Relaxed point defects in Zn2SnSiN4 (Pmn21)

Each is one defect in a periodic cell, named by the atoms that it adds and removes. Nearby atoms may have rearranged, and its site needn't be the most stable one. Unless it was free, the lattice is the bulk crystal's, which may come from another functional.

Sn in place of one N atom (N31Si8Sn9Zn16, charge -1), loosely relaxed in r2SCAN:
64
Lattice="6.3482 5.6235 -5.2562 6.3482 -5.6235 -5.2562 -6.3482 5.6235 -5.2562" pbc="T T T"
N 6.362 3.792 -14.001
N 4.59 6.641 -13.723
Zn 4.792 4.722 -13.145
Si 3.185 7.488 -13.108
N 3.189 1.674 -11.387
N 9.576 1.965 -11.387
N 3.171 7.443 -11.385
N 6.264 2.256 -11.065
N 1.451 4.555 -11.128
N 4.911 4.677 -11.115
Sn 3.244 3.571 -10.667
Zn 1.56 6.53 -10.646
Zn 1.573 0.906 -10.464
Zn 4.826 0.854 -10.497
Zn 11.069 0.914 -10.503
Si 6.327 3.881 -10.491
Si 0.022 9.414 -10.485
Zn 4.664 6.511 -10.449
Zn 7.946 1.384 -10.327
N -0.062 3.753 -8.852
N 6.284 -1.93 -8.681
N 6.343 3.867 -8.748
N 1.803 6.763 -8.652
N 3.259 3.419 -8.612
N 4.625 0.976 -8.481
Zn 1.694 4.689 -8.456
N -1.699 6.577 -8.456
N 3.166 -2.068 -8.404
N 1.739 1.003 -8.44
N 8.071 1.062 -8.363
N 4.567 6.605 -8.425
N 9.59 -2.181 -8.334
Zn 7.938 -0.952 -8.003
Zn 4.751 -0.928 -7.874
Si 3.195 1.817 -7.899
Sn 6.303 2.009 -7.869
Zn 4.681 4.671 -7.851
Si -3.134 7.387 -7.858
Sn 0.057 7.545 -7.856
Si 3.178 7.515 -7.872
Zn 1.575 -0.917 -7.843
Sn -0.002 1.977 -7.843
Zn -1.563 4.657 -7.825
N 3.244 1.755 -6.153
Sn 1.395 4.928 -6.125
N 4.978 -0.972 -5.873
N 6.355 -3.565 -5.817
N 1.428 -0.952 -5.818
N -0.111 1.973 -5.76
N 6.345 2.138 -5.814
N -1.598 4.521 -5.78
N -4.94 4.628 -5.84
N 5.009 4.627 -5.838
Si 6.344 -1.898 -5.314
Zn 1.597 0.985 -5.266
Sn 3.218 -1.832 -5.241
Zn 4.828 0.917 -5.232
Sn -3.3 3.622 -5.193
Si -0.23 3.611 -5.155
Sn 3.32 3.609 -5.182
N 3.179 -2.105 -3.186
N 1.787 0.972 -3.234
Zn 1.61 -0.939 -2.608
Sn 0.011 1.841 -2.596

Sn in place of one N atom (N31Si8Sn9Zn16, charge -3), loosely relaxed in r2SCAN:
64
Lattice="6.3482 5.6235 -5.2562 6.3482 -5.6235 -5.2562 -6.3482 5.6235 -5.2562" pbc="T T T"
N 6.326 3.849 -14.015
N 4.46 6.545 -13.837
Zn 4.696 4.705 -13.16
N 3.125 1.853 -11.425
N 9.526 1.852 -11.423
N 3.029 7.433 -11.423
N 4.853 4.493 -11.127
N 1.396 4.634 -11.114
N 6.328 2.13 -11.048
Zn 1.584 0.867 -10.637
Zn 11.062 0.861 -10.63
Zn 4.693 1.071 -10.476
Zn 7.961 1.067 -10.471
Sn 3.091 3.642 -10.488
Si -0.023 3.819 -10.465
Si 6.326 3.778 -10.497
Zn 1.496 6.559 -10.489
Zn 4.402 6.319 -10.412
N 6.324 -1.22 -8.794
N 6.326 3.798 -8.759
N -0.02 4.025 -8.756
N 1.846 0.92 -8.587
N 9.467 -2.152 -8.477
N 3.185 -2.15 -8.476
N 4.575 1.069 -8.486
N 8.08 1.066 -8.48
N 4.352 6.426 -8.453
N -1.698 6.69 -8.48
N 1.659 6.691 -8.482
Sn -0.021 1.94 -8.363
N 3.09 3.484 -8.436
Zn 1.607 -0.919 -7.903
Zn 4.68 -0.886 -7.868
Zn 7.969 -0.893 -7.869
Si 3.145 1.82 -7.899
Si 9.51 1.821 -7.895
Sn 6.326 1.926 -7.881
Zn 4.71 4.624 -7.851
Zn -1.613 4.759 -7.876
Zn 1.576 4.759 -7.879
Si 3.12 7.434 -7.895
Sn -0.019 7.638 -7.848
N 3.282 1.807 -6.172
N 1.451 -1.13 -5.87
N 4.905 -0.991 -5.858
N -1.541 4.865 -5.885
N 1.49 4.865 -5.887
Sn -0.016 1.984 -5.8
N 6.325 2.122 -5.816
N -4.931 4.555 -5.84
N 4.878 4.552 -5.838
N 6.322 -3.541 -5.293
Sn -3.11 3.648 -5.281
Sn 3.055 3.642 -5.283
Sn 3.211 -1.984 -5.23
Zn 1.909 0.695 -5.157
Zn 4.808 0.93 -5.231
Si 6.323 3.771 -5.245
Si -0.025 4.269 -5.2
N 3.218 -2.14 -3.177
N 1.96 0.796 -3.201
Sn -0.02 1.988 -2.875
Zn 1.595 -1.004 -2.596
Si 3.187 1.808 -2.641

Sn in place of one N atom (N31Si8Sn9Zn16, charge +4, atomic moments summing to 0.7 μB), loosely relaxed in r2SCAN:
64
Lattice="6.3482 5.6235 -5.2562 6.3482 -5.6235 -5.2562 -6.3482 5.6235 -5.2562" pbc="T T T"
N 6.349 3.799 -14.022
N 4.628 6.62 -13.718
Zn 4.806 4.699 -13.126
Si 3.22 7.483 -13.13
N 3.155 1.776 -11.373
N 9.543 1.776 -11.372
N 3.179 7.448 -11.397
N 1.356 4.577 -11.097
N 4.918 4.595 -11.103
N 6.349 2.118 -11.048
Zn 1.525 0.934 -10.522
Zn 11.174 0.933 -10.521
Zn 4.779 0.983 -10.476
Zn 7.919 0.984 -10.475
Sn 3.184 3.633 -10.533
Si 6.349 3.782 -10.494
Zn 4.688 6.488 -10.546
Zn 1.592 6.605 -10.539
Si 0.001 9.407 -10.502
Sn 0.001 4.395 -9.312
N 6.349 3.834 -8.746
N 1.723 0.997 -8.463
N 4.585 1.082 -8.463
N 8.113 1.082 -8.462
N 3.067 3.527 -8.451
N 4.491 6.519 -8.529
N -1.732 6.613 -8.455
N 1.734 6.613 -8.454
N 3.137 -2.149 -8.404
N 9.562 -2.149 -8.403
N 6.349 -1.866 -8.424
Zn 4.507 -0.802 -8.074
Zn 8.192 -0.801 -8.074
Zn 1.543 -0.925 -7.87
Si 3.131 1.859 -7.874
Sn 6.349 1.989 -7.862
Zn 4.725 4.624 -7.866
Si -3.178 7.444 -7.85
Si 3.18 7.444 -7.85
Sn 0.001 7.607 -7.849
Sn 0.002 1.911 -7.728
Zn -1.902 4.849 -7.535
Zn 1.906 4.85 -7.534
Si 6.349 -1.933 -6.585
N 6.349 -3.571 -6.116
N 3.17 1.824 -6.141
N 1.432 -1.028 -5.846
N 4.994 -1.046 -5.84
N 6.349 2.112 -5.801
N -4.925 4.618 -5.845
N 4.927 4.617 -5.844
N 0.001 2.096 -5.58
N -1.434 4.609 -5.627
N 1.437 4.609 -5.626
Sn 3.166 -1.991 -5.277
Zn 1.661 0.864 -5.29
Zn 4.758 0.982 -5.283
Sn -3.24 3.63 -5.196
Sn 3.242 3.629 -5.196
Si 0.001 3.776 -5.069
N 1.859 0.896 -3.274
N 3.283 -2.097 -3.194
Sn 0.001 1.566 -2.892
Zn 1.625 -0.999 -2.61

Sn in place of one N atom (N31Si8Sn9Zn16, charge -2, atomic moments summing to 0.7 μB), loosely relaxed in r2SCAN:
64
Lattice="6.3482 5.6235 -5.2562 6.3482 -5.6235 -5.2562 -6.3482 5.6235 -5.2562" pbc="T T T"
N 6.325 3.836 -14.023
N 4.471 6.55 -13.843
Zn 4.71 4.706 -13.16
N 3.127 1.834 -11.428
N 9.526 1.835 -11.427
N 3.127 7.448 -11.405
N 6.328 2.106 -11.05
N 4.855 4.473 -11.135
N 1.406 4.648 -11.116
Zn 1.582 0.869 -10.639
Zn 11.069 0.865 -10.637
Zn 4.693 1.051 -10.467
Zn 7.962 1.053 -10.464
Sn 3.085 3.621 -10.494
Si -0.023 3.849 -10.476
Si 6.326 3.755 -10.503
Zn 1.523 6.571 -10.5
Zn 4.391 6.252 -10.388
N 6.326 -1.239 -8.778
N 6.325 3.795 -8.767
N -0.02 4.037 -8.766
N 1.833 0.924 -8.588
N 3.18 -2.139 -8.471
N 9.472 -2.14 -8.471
N 4.561 1.071 -8.463
N 8.091 1.07 -8.461
N 4.391 6.465 -8.46
N -1.715 6.684 -8.49
N 1.674 6.685 -8.49
Sn -0.022 1.957 -8.399
N 3.09 3.492 -8.437
Zn 1.592 -0.921 -7.902
Zn 4.673 -0.878 -7.864
Zn 7.978 -0.881 -7.862
Si 3.123 1.831 -7.898
Si 9.529 1.831 -7.895
Sn 6.326 1.925 -7.889
Zn 4.716 4.633 -7.87
Zn -1.615 4.759 -7.877
Zn 1.576 4.76 -7.878
Si 3.122 7.443 -7.9
Sn -0.021 7.622 -7.857
N 3.176 1.827 -6.151
N 1.448 -1.149 -5.877
N 4.896 -0.976 -5.861
N -4.941 4.561 -5.856
N 4.895 4.559 -5.856
N -1.532 4.83 -5.876
N 1.487 4.832 -5.877
Sn -0.021 1.955 -5.787
N 6.324 2.111 -5.822
N 6.324 -3.518 -5.337
Sn -3.146 3.682 -5.267
Sn 3.099 3.682 -5.267
Sn 3.218 -2.002 -5.236
Zn 4.777 0.947 -5.244
Si 6.326 3.765 -5.248
Si -0.022 4.254 -5.185
Zn 1.917 0.63 -5.134
N 3.217 -2.132 -3.179
N 1.918 0.837 -3.206
Sn -0.021 2.026 -2.795
Zn 1.587 -0.994 -2.615
Si 3.184 1.818 -2.645

Sn in place of one Zn atom (N32Si8Sn9Zn15, charge +2), loosely relaxed in r2SCAN:
64
Lattice="6.3482 5.6235 -5.2562 6.3482 -5.6235 -5.2562 -6.3482 5.6235 -5.2562" pbc="T T T"
N 6.355 3.81 -14.024
N 4.597 6.622 -13.735
Zn 4.754 4.692 -13.157
N 3.194 1.84 -11.383
N 9.52 1.821 -11.399
N 3.168 7.417 -11.403
N 6.35 2.129 -11.084
N 1.433 4.61 -11.104
N 4.947 4.63 -11.122
Sn 1.572 0.938 -10.538
Zn 4.84 0.924 -10.503
Zn 7.927 0.936 -10.518
Zn 11.045 0.907 -10.507
Si 0.004 3.816 -10.496
Sn 3.209 3.75 -10.494
Si 6.359 3.785 -10.509
Zn 4.764 6.539 -10.518
Zn 1.567 6.551 -10.514
N 6.342 -1.783 -8.766
N 0.007 3.799 -8.763
N 6.339 3.804 -8.767
N 1.731 1.008 -8.473
N 4.588 1.002 -8.482
N 8.092 0.998 -8.482
N -1.755 6.628 -8.476
N 1.741 6.621 -8.482
N 4.576 6.612 -8.484
N 3.175 -2.123 -8.445
N 9.518 -2.12 -8.449
N 3.169 3.507 -8.444
Zn 4.743 -0.917 -7.877
Zn 7.947 -0.921 -7.887
Si 9.511 1.83 -7.891
Si 3.2 1.86 -7.868
Sn 6.347 1.947 -7.897
Zn -1.603 4.704 -7.896
Zn 1.592 4.704 -7.88
Zn 4.759 4.693 -7.876
Si 3.158 7.454 -7.882
Sn 0.002 7.571 -7.891
Zn 1.596 -0.974 -7.848
Sn -0.055 1.984 -7.83
N 3.162 1.814 -6.138
N -4.911 4.601 -5.85
N -1.423 4.63 -5.857
N 1.427 4.634 -5.85
N 6.331 -3.509 -5.848
N 1.435 -0.995 -5.835
N 4.931 -1.01 -5.847
N 0 2.13 -5.782
N 6.351 2.119 -5.829
N 4.926 4.62 -5.843
Sn 3.182 -1.958 -5.256
Zn 4.767 0.926 -5.265
Sn 3.162 3.674 -5.264
Si 0.009 3.812 -5.251
Zn 1.583 0.923 -5.248
Sn -3.118 3.612 -5.248
Si 6.316 3.752 -5.241
N 3.179 -2.126 -3.188
N 1.733 1.002 -3.168
Zn 1.601 -0.958 -2.697
Si 3.178 1.85 -2.659
Sn -0.045 1.973 -2.718

Zn in place of one Sn atom (N80Si20Sn19Zn41, charge -2), relaxed in r2SCAN:
160
Lattice="-12.6963 0 0 -6.3482 -5.6235 10.5124 -6.3482 11.247 5.2562" pbc="T T T"
N -10.947 1.009 2.049
N -8.09 1.002 2.043
N -4.608 1 2.044
N -1.751 1.011 2.048
N -9.505 3.501 2.075
N -3.196 3.501 2.075
Zn -14.265 -0.856 2.618
Zn -11.128 -0.858 2.619
Zn -7.954 -0.921 2.62
Zn -4.744 -0.924 2.623
Si -9.559 1.817 2.622
Si -3.139 1.818 2.623
Zn -12.699 1.95 2.644
Sn -6.349 1.952 2.631
Zn -14.242 4.615 2.621
Zn -11.152 4.616 2.621
Zn -7.953 4.686 2.629
Zn -4.748 4.685 2.63
N -15.889 1.808 4.377
N -9.504 1.807 4.376
N -15.874 7.45 4.377
N -9.52 7.45 4.377
N -14.117 -1.008 4.669
N -11.275 -1.009 4.67
N -7.774 -1.006 4.663
N -4.922 -1.008 4.664
N -12.698 2.123 4.712
N -6.349 2.125 4.704
N -14.12 4.63 4.675
N -11.275 4.63 4.675
N -7.777 4.623 4.676
N -4.922 4.623 4.676
N -12.697 7.748 4.692
N -6.35 7.746 4.693
Sn -15.861 -1.947 5.247
Sn -9.53 -1.947 5.248
Zn -14.229 0.957 5.192
Zn -11.166 0.956 5.187
Sn -15.858 3.659 5.243
Si -12.697 3.746 5.247
Sn -9.537 3.659 5.242
Zn -14.276 6.546 5.246
Zn -11.118 6.547 5.245
Si -12.696 -1.838 5.261
Si -6.348 -1.841 5.254
Zn -7.929 0.926 5.255
Zn -4.768 0.926 5.253
Si -6.35 3.787 5.264
Zn -17.468 6.554 5.252
Zn -7.928 6.553 5.255
Sn -15.883 9.305 5.265
Sn -9.509 9.306 5.265
Si -12.696 9.41 5.26
Si -6.348 9.416 5.257
N -12.696 -1.828 7.007
N -6.348 -1.828 6.993
N -12.696 3.827 7.011
N -6.348 3.803 7.01
N -19.045 9.425 6.996
N -12.697 9.427 7.002
N -15.871 -2.132 7.315
N -9.521 -2.132 7.316
N -17.299 0.99 7.297
N -14.453 0.989 7.29
N -10.939 0.988 7.288
N -8.092 0.99 7.298
N -15.874 3.493 7.319
N -9.519 3.493 7.319
N -17.298 6.621 7.297
N -14.451 6.623 7.294
N -10.942 6.624 7.294
N -8.094 6.62 7.299
N -15.879 9.126 7.329
N -9.514 9.125 7.329
Sn -12.695 1.951 7.84
Si -15.875 -3.792 7.893
Si -9.516 -3.792 7.894
Sn -12.696 -3.679 7.889
Sn -6.348 -3.676 7.894
Zn -17.45 -0.944 7.889
Zn -14.297 -0.933 7.879
Zn -11.096 -0.935 7.881
Zn -7.94 -0.944 7.889
Si -15.869 1.827 7.884
Si -9.523 1.827 7.883
Sn -6.348 1.944 7.891
Zn -17.442 4.689 7.878
Zn -14.294 4.689 7.872
Zn -11.097 4.689 7.872
Zn -7.95 4.687 7.879
Si -15.874 7.465 7.887
Si -9.519 7.464 7.888
Sn -19.044 7.591 7.882
Sn -12.697 7.573 7.872
N -15.876 -3.811 9.63
N -9.518 -3.811 9.631
N -15.874 1.811 9.631
N -9.518 1.811 9.63
N -15.871 7.438 9.631
N -9.522 7.437 9.631
N -19.045 -3.5 9.931
N -17.62 -1.007 9.913
N -14.126 -1.009 9.921
N -11.269 -1.009 9.922
N -7.774 -1.007 9.913
N -12.697 2.119 9.928
N -20.468 4.617 9.925
N -17.62 4.618 9.925
N -14.123 4.619 9.92
N -11.269 4.62 9.919
N -12.698 7.741 9.943
N -12.697 -3.506 9.955
N -19.044 2.115 9.958
N -19.045 7.738 9.953
Zn -14.286 -4.691 10.524
Zn -11.107 -4.692 10.525
Sn -15.881 -1.963 10.525
Sn -9.513 -1.963 10.525
Si -12.697 -1.838 10.519
Zn -17.465 0.906 10.52
Zn -14.268 0.921 10.5
Zn -11.125 0.922 10.498
Zn -7.927 0.907 10.523
Sn -15.869 3.662 10.511
Sn -9.522 3.662 10.511
Si -19.043 3.778 10.521
Si -12.695 3.777 10.505
Zn -20.621 6.549 10.51
Zn -14.274 6.549 10.506
Zn -17.468 6.552 10.51
Zn -11.12 6.551 10.506
Zn -17.498 -4.668 10.594
Zn -7.894 -4.668 10.594
Si -19.045 -1.85 10.56
N -12.694 3.802 12.25
N -19.045 -1.84 12.256
N -12.698 -1.813 12.261
N -19.042 3.794 12.264
N -14.442 0.998 12.548
N -10.95 0.998 12.547
N -14.444 6.619 12.541
N -10.948 6.619 12.54
N -20.8 0.985 12.56
N -17.288 0.985 12.559
N -22.219 3.497 12.579
N -15.866 3.497 12.579
N -20.795 6.616 12.551
N -17.292 6.617 12.551
Si -22.218 1.829 13.146
Si -15.871 1.829 13.146
Sn -19.044 1.925 13.135
Sn -12.696 1.952 13.139
Zn -20.639 4.685 13.141
Zn -17.442 4.686 13.14
Zn -14.287 4.696 13.142
Zn -11.099 4.696 13.142
N -23.973 4.633 15.172
N -20.472 4.622 15.18
N -17.617 4.621 15.179
N -14.116 4.633 15.173
